Relaxed crystal structures

CrN (Fm-3m), relaxed in r2SCAN:
{"group": "Fm-3m", "cell": {"a": 4.143}, "sites": [["Cr", "4a", 0, 0, 0], ["N", "4b", 0.5, 0.5, 0.5]]}
